Relaxed structures: Hf3Pt2NiAl3

In Hf3Pt2NiAl3, every Ni atom was replaced by Fe, Co or Pd. Each began in the structure of Hf3Pt2NiAl3, and the atoms and the lattice relaxed within its symmetry.

Hf3Pt2NiAl3 (P-62m), relaxed in optB88-vdW (VASP):
{"group": "P-62m", "cell": {"a": 7.073, "c": 3.518}, "sites": [["Al", "3g", 0, 0.2454, 0.5], ["Hf", "3f", 0, 0.6047, 0], ["Ni", "1a", 0, 0, 0], ["Pt", "2d", "1/3", "2/3", 0.5]]}

Hf3Pt2FeAl3 (P-62m), spin-polarized, relaxed in PBEsol (our DFT code):
{"group": "P-62m", "cell": {"a": 7.13, "c": 3.371}, "sites": [["Al", "3g", 0, 0.2559, 0.5], ["Fe", "1a", 0, 0, 0], ["Hf", "3f", 0, 0.6128, 0], ["Pt", "2d", "1/3", "2/3", 0.5]]}

Hf3Pt2FeAl3 (P-62m), spin-polarized, relaxed in optB88-vdW (VASP):
{"group": "P-62m", "cell": {"a": 7.165, "c": 3.422}, "sites": [["Al", "3g", 0, 0.2549, 0.5], ["Fe", "1a", 0, 0, 0], ["Hf", "3f", 0, 0.6129, 0], ["Pt", "2d", "1/3", "2/3", 0.5]]}

Hf3Pt2FeAl3 (P-62m), spin-polarized, relaxed in HSE06 (our DFT code):
{"group": "P-62m", "cell": {"a": 7.168, "c": 3.425}, "sites": [["Al", "3g", 0, 0.2554, 0.5], ["Fe", "1a", 0, 0, 0], ["Hf", "3f", 0, 0.6089, 0], ["Pt", "2d", "1/3", "2/3", 0.5]]}

Hf3Pt2CoAl3 (P-62m), relaxed in PBEsol (our DFT code):
{"group": "P-62m", "cell": {"a": 7.07, "c": 3.419}, "sites": [["Al", "3g", 0, 0.2477, 0.5], ["Co", "1a", 0, 0, 0], ["Hf", "3f", 0, 0.6083, 0], ["Pt", "2d", "1/3", "2/3", 0.5]]}

Hf3Pt2CoAl3 (P-62m), relaxed in optB88-vdW (VASP):
{"group": "P-62m", "cell": {"a": 7.107, "c": 3.466}, "sites": [["Al", "3g", 0, 0.247, 0.5], ["Co", "1a", 0, 0, 0], ["Hf", "3f", 0, 0.6089, 0], ["Pt", "2d", "1/3", "2/3", 0.5]]}

Hf3Pt2CoAl3 (P-62m), relaxed in HSE06 (our DFT code):
{"group": "P-62m", "cell": {"a": 7.107, "c": 3.429}, "sites": [["Al", "3g", 0, 0.2457, 0.5], ["Co", "1a", 0, 0, 0], ["Hf", "3f", 0, 0.608, 0], ["Pt", "2d", "1/3", "2/3", 0.5]]}

Hf3Pt2PdAl3 (P-62m), unstable to distortion according to a learned potential, relaxed in PBEsol (our DFT code):
{"group": "P-62m", "cell": {"a": 7.117, "c": 3.512}, "sites": [["Al", "3g", 0, 0.259, 0.5], ["Hf", "3f", 0, 0.5978, 0], ["Pd", "1a", 0, 0, 0], ["Pt", "2d", "1/3", "2/3", 0.5]]}

Hf3Pt2PdAl3 (P-62m), unstable to distortion according to a learned potential, relaxed in optB88-vdW (VASP):
{"group": "P-62m", "cell": {"a": 7.154, "c": 3.562}, "sites": [["Al", "3g", 0, 0.2585, 0.5], ["Hf", "3f", 0, 0.5975, 0], ["Pd", "1a", 0, 0, 0], ["Pt", "2d", "1/3", "2/3", 0.5]]}

Hf3Pt2PdAl3 (P-62m), unstable to distortion according to a learned potential, relaxed in HSE06 (our DFT code):
{"group": "P-62m", "cell": {"a": 7.147, "c": 3.541}, "sites": [["Al", "3g", 0, 0.2576, 0.5], ["Hf", "3f", 0, 0.5956, 0], ["Pd", "1a", 0, 0, 0], ["Pt", "2d", "1/3", "2/3", 0.5]]}
